Relaxed structures: Zn3Nb on amorphous SiO2

The learned potential PET-MAD made the oxide and the electrode by melting and quenching. DFT then relaxed the atoms toward forces of 0.1 eV/Å.

A periodic stack of oxide and electrode (Nb19O68Si34Zn58), relaxed in r2SCAN:
179
Lattice="10.5 0 0 0 10.5 0 0 0 25.1987" pbc="T T T"
Si 6.695 5.226 0.266
Si 3.941 6.339 0.399
O 9.084 2.976 0.452
O 3.081 4.997 0.775
O 5.451 6.037 0.84
O 5.489 10.199 0.841
Si 4.139 0.635 0.885
Si 0.45 7.506 0.913
O 8.075 10.37 0.924
O 0.735 5.916 1.014
O 9.331 7.662 0.966
O 3.489 7.64 1.212
O 2.863 10.21 1.226
O 1.021 3.234 1.257
O 7.876 5.365 1.373
Si 1.675 4.716 1.531
Si 10.032 2.728 1.741
O 4.237 1.79 2.03
Si 8.501 6.717 1.989
Si 2.769 8.819 2.029
O 1.204 8.358 2.092
O 9.891 1.167 2.264
Si 8.396 0.468 2.39
O 7.444 1.745 2.642
O 7.299 7.553 2.666
O 9.548 3.706 2.934
O 9.636 6.421 3.095
O 1.784 4.747 3.15
O 5.735 3.593 3.392
O 3.553 9.134 3.431
Si 4.545 2.418 3.508
O 8.048 9.882 3.569
Si 6.841 2.48 3.949
O 3.547 6.632 3.866
Si 7.402 8.432 4.021
O 3.165 2.812 4.26
O 5.581 1.503 4.446
Si 4.232 8.045 4.444
Si 1.972 3.884 4.515
Si 9.525 3.713 4.553
O 5.844 8.358 4.603
Si 9.758 6.668 4.677
O 8.114 2.911 4.894
O 0.544 3.184 4.94
O 0.822 7.048 5.003
O 8.55 7.744 5.005
Si 2.416 6.601 5.118
O 9.377 5.18 5.265
O 2.377 5.036 5.614
O 3.302 7.834 5.83
Zn 8.1 5.434 7.66
Zn 8.729 0.64 7.796
Zn 3.437 0.56 7.953
Zn 7.349 2.786 7.967
Zn 0.719 0.581 8.241
Zn 7.394 8.989 8.247
Zn 9.909 8.859 8.275
Zn 6.162 0.639 8.35
Zn 1.994 8.94 8.354
Zn 4.746 2.769 8.519
Zn 10.138 2.822 8.482
Zn 2.131 4.554 8.515
Zn 10.318 5.442 8.789
Zn 6.198 4.734 8.936
Zn 4.457 9.042 8.932
Zn 2.977 6.819 9.201
Zn 2.452 2.343 9.48
Zn 5.484 6.938 9.656
Nb 8.347 7.084 9.79
Zn 8.466 3.918 9.974
Zn 0.57 7.467 10.053
Zn 4.62 0.81 10.296
Zn 2.153 0.064 10.385
Zn 7.929 1.178 10.351
Nb 3.964 4.593 10.571
Zn 0.004 1.312 10.765
Zn 0.866 3.782 10.813
Nb 6.49 9.2 10.778
Zn 9.471 9.42 10.961
Nb 5.821 2.919 11.276
Zn 2.458 8.311 11.347
Nb 6.85 5.349 11.531
Zn 9.726 5.56 11.542
Zn 2.013 5.944 11.87
Zn 4.67 7.164 12.124
Nb 2.501 2.294 12.517
Nb 9.153 3 12.45
Zn 7.979 7.694 12.486
Nb 3.959 10.162 12.597
Zn 7.012 0.968 12.746
Nb 1.216 10.27 12.883
Nb 0.083 7.722 13.063
Nb 4.155 4.451 13.302
Zn 8.914 9.994 13.481
Nb 0.885 4.323 13.693
Zn 6.806 3.592 13.828
Nb 6.038 9.143 13.79
Zn 8.812 5.468 13.933
Zn 6.285 6.249 13.9
Zn 4.861 1.791 13.957
Nb 2.607 7.595 13.991
Zn 10.427 1.601 14.235
Nb 2.427 2.394 15.231
Nb 3.453 9.937 15.234
Nb 8.16 7.883 15.283
Nb 0.585 9.541 15.406
Zn 8.924 3.379 15.454
Zn 0.337 6.68 15.457
Zn 2.767 5.244 15.609
Nb 4.903 7.532 15.703
Zn 4.813 3.655 15.948
Zn 8.567 0.139 15.997
Zn 6.812 5.144 16.1
Zn 6.878 2.05 16.246
Zn 6.231 9.885 16.485
Zn 0.632 4.079 16.615
Zn 0.003 1.611 16.72
Zn 2.455 7.543 16.737
Zn 4.538 1.385 16.829
Zn 9.087 5.627 16.897
Zn 2.136 0.583 17.383
Zn 4.558 5.69 17.505
Zn 6.85 7.357 17.539
Zn 9.449 8.216 17.556
Zn 4.017 9.276 17.802
Zn 0.687 6.403 18.126
Zn 1.155 9.006 18.27
O 7.639 10.287 19.375
O 9.515 1.652 19.646
O 1.906 1.94 19.825
O 6.796 7.398 19.843
O 7.085 2.457 20.092
O 4.522 2.667 20.068
Si 8.057 1.166 20.215
Si 7.206 8.948 20.244
O 1.484 5.819 20.324
Si 0.376 2.003 20.445
O 5.946 4.892 20.509
Si 3.176 2.24 20.843
Si 5.86 3.274 20.768
O 0.204 3.524 21.061
Si 6.6 6.269 21.086
O 6.131 9.618 21.327
Si 1.423 4.533 21.419
O 8.338 8.759 21.444
O 0.45 0.856 21.56
O 2.715 3.59 21.638
Si 1.733 6.875 21.606
O 3.245 7.395 21.566
O 8.033 5.817 21.715
O 8.046 0.783 21.828
O 3.511 1.037 21.877
O 0.805 8.132 21.991
O 5.692 7.06 22.178
Si 7.452 9.835 22.335
O 5.71 3.015 22.384
O 1.445 5.617 22.651
Si 4.297 7.672 22.767
Si 0.406 0.65 23.138
O 8.086 3.023 23.219
Si 8.612 5.918 23.236
O 4.128 9.253 23.206
Si 3.396 0.219 23.275
O 9.296 7.331 23.443
Si 10.49 8.368 23.384
O 9.916 9.901 23.476
O 1.826 0.074 23.611
Si 6.581 2.796 23.732
O 9.693 4.782 23.727
O 0.047 2.103 23.758
O 7.119 9.468 23.866
O 3.91 6.731 24.029
Si 9.42 3.22 24.086
O 7.29 5.922 24.147
O 6.572 1.338 24.372
O 3.939 1.118 24.535
O 0.938 8.075 24.674
O 6.204 3.764 24.979
Si 6.812 10.45 25.13

A periodic stack of oxide and electrode (Nb19O68Si34Zn58), relaxed in r2SCAN:
179
Lattice="10.5 0 0 0 10.5 0 0 0 27.1315" pbc="T T T"
O 6.946 6.492 0.215
O 5.391 4.335 0.431
Si 3.512 7.44 0.533
Si 5.232 2.779 0.84
O 9.389 2.894 0.949
O 6.732 2.187 0.991
Si 0.266 3.773 1.038
O 7.23 9.014 1.096
Si 5.919 5.684 1.158
O 1.597 2.893 1.329
O 4.644 6.653 1.38
O 2.791 8.484 1.513
Si 8.163 2.185 1.765
O 2.525 0.572 2.001
O 8.573 0.641 1.997
O 4.214 2.656 2.101
O 0.041 4.818 2.248
Si 2.667 2.152 2.293
Si 7.966 9.688 2.371
O 6.728 5.266 2.495
Si 2.532 9.591 2.647
O 9.147 8.669 2.767
O 7.867 2.946 3.168
O 1.119 9.264 3.331
O 6.941 9.884 3.604
Si 7.404 4.41 3.7
O 2.326 2.494 3.83
Si 10.342 5.296 3.781
Si 10.354 8.403 3.803
O 3.676 9.576 3.786
O 0.216 6.853 3.851
O 8.781 5.103 4.224
O 4.785 6.49 4.417
O 0.921 4.544 4.725
O 6.237 4.265 4.837
O 10.489 0.922 4.948
Si 2.118 3.519 5.067
Si 6.693 9.842 5.208
Si 4.915 5.096 5.301
O 9.879 8.867 5.284
O 3.553 4.232 5.365
Si 3.821 9.875 5.374
O 5.285 0.099 5.551
O 6.487 8.275 5.636
Si 5.119 7.405 5.765
Si 9.597 10.353 5.848
O 7.991 0.028 5.942
O 2.533 0.183 5.894
Si 1.181 1.038 6.115
O 3.92 8.43 6.121
O 1.619 2.578 6.303
O 5.192 6.017 6.678
O 0.114 0.2 7.148
Zn 0.415 9.883 9.117
Zn 5.331 6.094 9.19
Zn 7.909 5.862 9.262
Zn 9.065 3.58 9.401
Zn 4.535 0.727 9.53
Zn 2.659 5.504 9.518
Zn 7.267 8.247 9.47
Zn 1.195 3.467 9.602
Zn 10.465 5.562 9.586
Zn 3.683 3.151 9.742
Zn 6.42 3.869 9.691
Zn 4.917 8.547 9.687
Zn 2.086 1.206 9.758
Zn 1.312 7.514 9.832
Zn 2.748 9.403 9.763
Zn 7.62 1.731 10.009
Zn 9.456 7.697 10.302
Zn 8.838 10.081 10.354
Zn 10.2 1.644 10.788
Zn 6.411 10.22 10.777
Zn 4.658 4.835 11.301
Zn 6.09 6.988 11.487
Nb 3.28 7.314 11.63
Nb 5.492 2.15 11.657
Zn 10.348 4.041 11.876
Zn 2.215 4.662 11.905
Nb 0.725 9.664 11.908
Zn 8.456 5.919 11.987
Zn 3.498 10.408 11.96
Zn 2.043 2.049 12.149
Zn 7.87 3.425 12.051
Nb 0.565 6.842 12.485
Nb 8.051 8.592 12.633
Nb 8.312 0.75 12.892
Zn 5.609 10.38 13.237
Zn 3.906 3.304 13.353
Nb 6.153 5.077 13.598
Zn 5.394 7.896 13.78
Zn 2.278 8.434 13.861
Nb 10.451 2.035 13.954
Nb 3.419 5.954 14.025
Zn 2.003 0.313 14.198
Nb 6.471 2.297 14.212
Nb 9.097 4.513 14.304
Nb 10.003 9.342 14.324
Nb 1.5 4.114 14.62
Nb 8.079 7.016 14.755
Nb 0.474 6.61 15.22
Nb 7.056 9.61 15.273
Zn 4.579 0.755 15.568
Zn 8.618 1.363 15.72
Nb 4.527 3.745 15.823
Zn 5.503 6.436 15.948
Zn 3.993 8.671 15.855
Zn 2.321 1.984 15.993
Zn 7.163 4.275 16.126
Zn 0.28 0.266 16.675
Nb 10.267 3.518 16.701
Zn 3.028 6.223 16.781
Zn 1.568 8.475 16.832
Zn 9.438 8.424 16.858
Zn 6.468 1.825 17.102
Zn 8.811 5.873 17.115
Zn 7.059 7.742 17.422
Zn 2.919 10.376 17.566
Zn 2.426 3.994 17.679
Zn 0.706 5.949 17.823
Zn 7.923 10.208 17.802
Zn 5.392 9.891 17.852
Zn 4.116 2.055 18.173
Nb 5.264 4.69 18.169
Zn 9.159 1.71 18.312
Zn 1.314 1.859 18.338
Zn 7.995 3.908 18.484
Zn 4.795 7.455 18.489
O 0.238 6.684 19.951
Zn 6.007 3.139 20.058
Zn 4.207 5.506 20.305
O 1.026 1.357 20.662
O 1.763 9.099 20.919
O 0.518 4.126 20.974
Si 0.691 7.856 21.063
Si 10.466 5.612 21.236
Si 0.355 2.609 21.519
O 9.783 8.534 21.494
Si 1.63 0.111 21.584
O 9.303 2.256 21.685
O 8.954 5.545 21.844
O 6.709 2.103 22.178
O 0.911 6.626 22.179
O 2.933 0.835 22.266
Si 8.205 1.46 22.529
O 3.812 6.111 22.48
O 8.35 10.376 22.514
O 6.591 6.676 22.664
Si 9.676 9.499 22.777
O 0.526 10.403 22.775
O 1.118 2.595 22.964
O 3.53 3.529 22.951
Si 7.88 5.741 23.046
Si 2.659 2.16 23.211
Si 5.125 6.71 23.344
O 7.174 4.37 23.51
Si 6.785 2.843 23.693
Si 3.514 4.969 23.703
O 4.808 8.187 23.888
O 8.133 1.997 24.088
O 9.635 8.745 24.18
O 8.632 6.34 24.341
O 4.859 5.532 24.489
O 5.531 2.529 24.616
O 3.016 1.718 24.719
O 2.277 5.015 24.736
Si 9.575 7.419 25.09
O 4.946 10.475 25.125
Si 4.499 1.496 25.328
O 0.533 6.808 25.347
Si 5.111 8.892 25.317
O 6.633 8.559 25.723
Si 1.465 5.672 26.001
O 4.128 8.303 26.443
O 8.982 7.85 26.532
O 0.56 4.565 26.776
O 4.463 1.901 26.865
Si 7.445 7.985 26.998
O 2.475 6.356 27.059

A periodic stack of oxide and electrode (Nb19O68Si34Zn58), relaxed in r2SCAN:
179
Lattice="10.5 0 0 0 10.5 0 0 0 27.8886" pbc="T T T"
O 5.51 1.785 0.161
O 8.471 8.69 0.73
Si 9.833 7.816 0.887
O 3.401 0.569 1.131
Si 6.989 9.202 1.088
O 0.316 8.86 1.588
Si 6.074 1.631 1.665
O 6.852 0.212 1.755
O 10.016 6.451 1.78
O 6.525 8.03 2.078
O 6.689 3.077 2.198
O 1.205 0.587 2.291
O 2.166 6.277 2.363
O 4.366 4.654 2.453
Si 2.778 0.942 2.61
O 4.772 1.899 2.72
Si 0.259 9.916 2.783
Si 0.63 5.909 2.853
Si 5.297 3.463 3.042
O 0.57 4.301 3.051
Si 3.543 5.9 3.151
O 9.294 0 3.252
O 2.376 2.401 3.287
O 4.58 7.115 3.382
Si 6.104 7.632 3.558
O 3.338 10.351 3.701
Si 1.039 3.05 3.979
O 0.857 9.202 4.099
O 10.182 2.207 4.274
O 0.288 6.548 4.302
O 7.058 6.534 4.322
O 6.286 8.978 4.446
Si 9.203 0.947 4.597
O 5.488 3.77 4.591
O 3.042 5.523 4.624
O 7.652 1.366 4.955
Si 3.627 10.327 5.301
O 4.758 1.019 5.437
O 1.62 3.474 5.446
Si 0.733 9.607 5.657
O 9.938 0.104 5.809
Si 6.316 1.235 5.948
Si 2.481 4.756 5.912
Si 7.422 6.4 5.928
Si 0.132 6.671 5.905
O 4.359 9.047 6.043
O 2.147 10.361 6.033
Si 5.998 8.993 6.058
Si 5.471 3.995 6.204
O 9.037 6.306 6.203
O 0.442 8.194 6.415
O 6.571 5.147 6.517
O 1.327 5.736 6.595
O 3.909 4.337 6.666
O 6.745 7.699 6.667
O 6.614 10.336 6.726
O 6.14 2.619 6.782
Zn 9.072 0.462 9.278
Zn 0.236 2.441 9.452
Zn 0.989 4.948 9.477
Zn 3.828 5.076 9.522
Zn 7.491 2.414 9.625
Zn 9.124 4.273 9.747
Zn 3.537 7.675 9.689
Zn 6.101 4.46 9.794
Zn 6.068 8.282 9.771
Zn 4.989 2.191 9.855
Zn 4.318 10.111 9.982
Zn 6.737 0.12 10.16
Zn 1.925 0.686 10.236
Zn 2.587 3.045 10.205
Zn 7.574 6.382 10.15
Zn 0.778 7.76 10.223
Zn 8.58 8.615 10.319
Zn 10.454 9.999 11.055
Zn 9.818 6.096 11.378
Zn 9.135 1.806 11.519
Nb 2.377 6.031 11.498
Nb 5.063 6.547 11.7
Nb 2.616 9.03 11.828
Zn 4.652 3.814 11.891
Nb 7.625 4.315 12.008
Zn 6.507 1.783 12.152
Zn 5.508 9.422 12.225
Nb 3.722 1.183 12.272
Zn 10.337 3.794 12.269
Zn 7.621 7.407 12.46
Zn 2.278 3.468 12.671
Nb 8.202 10.204 12.957
Nb 0.98 0.936 13.089
Nb 0.211 8.199 13.109
Zn 1.065 5.562 13.779
Zn 2.89 7.288 13.838
Zn 3.923 5.081 13.931
Zn 6.45 5.731 13.994
Zn 9.106 5.497 14.127
Zn 5.46 0.568 14.245
Nb 8.701 2.102 14.249
Zn 5.995 3.225 14.158
Zn 0.751 3.166 14.544
Nb 2.784 9.831 14.521
Nb 5.459 8.235 14.601
Zn 8.389 8.114 14.685
Nb 3.476 2.327 14.927
Nb 10.116 10.16 15.185
Zn 7.33 10.348 15.553
Nb 0.405 7.385 15.656
Zn 7.633 4.138 15.929
Zn 2.182 4.9 15.978
Zn 7.287 6.618 16.195
Zn 3.295 7.419 16.276
Nb 5.012 4.939 16.411
Nb 1.204 1.496 16.467
Zn 10.104 3.937 16.517
Nb 5.975 2.118 16.677
Nb 4.281 10.458 16.764
Zn 8.73 1.644 17.005
Zn 1.642 9.347 17.087
Zn 8.734 8.41 17.279
Zn 5.534 7.834 17.445
Nb 3.396 2.932 17.618
Zn 9.435 5.98 17.793
Zn 6.889 10.105 17.985
Zn 10.062 10.341 18.067
Zn 1.308 7.065 18.199
Zn 1.2 4.644 18.445
Zn 6.957 5.706 18.405
Zn 3.507 5.772 18.483
Zn 8.262 3.623 18.557
Zn 3.48 8.567 18.641
Zn 2.43 0.63 18.721
Zn 0.165 2.368 18.733
Zn 5.596 3.761 18.893
Zn 4.929 1.241 19.052
O 9.783 9.14 20.472
O 2.182 8.336 21.134
O 7.713 7.605 21.289
Si 0.719 9.019 21.355
O 1.091 0.091 21.502
O 4.97 8.114 21.634
O 3.398 6.091 21.768
Si 8.894 8.613 21.79
O 5.966 5.671 21.991
Si 3.407 7.692 21.995
Si 6.322 7.266 22.086
O 1.716 2.433 22.428
O 10.355 8.212 22.522
Si 4.521 5.282 22.636
O 4.008 3.76 22.659
Si 1.235 0.954 22.839
O 8.158 9.542 22.931
Si 2.572 3.446 23.356
O 6.625 7.617 23.643
O 3.144 7.975 23.577
O 1.716 4.79 23.709
O 10.41 0.859 23.831
O 2.167 0.179 23.965
O 4.554 5.871 24.162
Si 7.484 8.845 24.264
O 2.864 2.723 24.764
Si 3.728 7.106 24.837
Si 0.881 0.191 25.012
O 0.096 6.451 25
O 6.462 9.774 25.118
Si 1.35 5.431 25.172
O 8.632 8.243 25.235
O 0.522 9.211 25.522
O 2.556 6.393 25.697
Si 10.128 7.849 25.711
O 4.563 8.072 25.815
Si 1.994 2.69 26.128
O 1.063 1.334 26.16
O 1.191 4.124 26.176
Si 5.327 9.431 26.25
O 4.244 0.129 26.492
O 3.082 2.484 27.296
O 10.233 7.457 27.269
Si 4.024 1.224 27.683
O 6.08 9.18 27.653
